CaZnPN (P4/nmm)

This crystal was built from CaNiPN (P4/nmm; itself a constructed crystal) by replacing Ni by Zn.

Our DFT code relaxed the cell in r2SCAN, with our DFT code's soft PAW datasets, plane waves to 500 eV, Gaussian smearing of 0.1 eV. A copy was also relaxed with the hybrid HSE06 (our DFT code), PBEsol (our DFT code) and the machine-learned potential MACE-MPA-0.

Computing times, on virtual CPUs of a shared AMD EPYC server
Method | k-points | One run
r2SCAN (our DFT code) | 10×10×5 | 43 s on 1 CPU
PBEsol (our DFT code) | 10×10×5 | 23 s on 1 CPU
revTPSS (VASP) | 10×10×5 | not given
HSE03 (our DFT code) | 8×8×4 | 45 s on 4 CPUs
HSE06 (our DFT code) | 8×8×4 | 38 s on 4 CPUs
MACE-MPA-0 | n/a | under 1 s on 1 CPU
One run is the wall time to compute the 8-atom cell from scratch, at fixed geometry with those k-points, plus any analysis of its bands, orbitals and charges, which differs between methods.

A machine-learned potential finds that this structure, once disturbed, distorts and gains at least 6 meV per atom. The formation energy's elemental references include orthorhombic P. HSE06 tends to make a metal's bands too wide and its moments too large, so a GGA is often nearer to measurement. The density of states is a broadened average over interpolated bands, and can be 20% or more from the value at the Fermi level itself.

The crystal is tetragonal (P4/nmm). Its primitive cell in POSCAR format:
CaZnPN
1.0
3.8407 0 0
0 3.8407 0
0 0 8.4763
N P Ca Zn
2 2 2 2
Direct
0.5 0 0.6308
0 0.5 0.3692
0.5 0 0.8277
0 0.5 0.1723
0.5 0 0.3615
0 0.5 0.6385
0 0 0
0.5 0.5 0

Formation energy (eV/atom): r2SCAN gives −0.691, HSE06 gives −0.563, PBEsol gives −0.628, MACE-MPA-0 gives −0.652
Volume per atom (Å³): r2SCAN gives 15.63, HSE06 gives 15.85, PBEsol gives 15.37, MACE-MPA-0 gives 15.36
Bulk modulus (GPa): MACE-MPA-0 gives 78
Density of states at E_F (states/eV per atom): r2SCAN gives 0.14, HSE06 gives 0.08, PBEsol gives 0.19
Highest phonon at Γ (cm⁻¹): HSE06 gives 931, PBEsol gives 909, MACE-MPA-0 gives 960

It has no band gap in r2SCAN. It has none in HSE03 or HSE06 either.

At 0 K, PBEsol finds it unstable, with imaginary vibration at the zone centre (down to 138i cm⁻¹).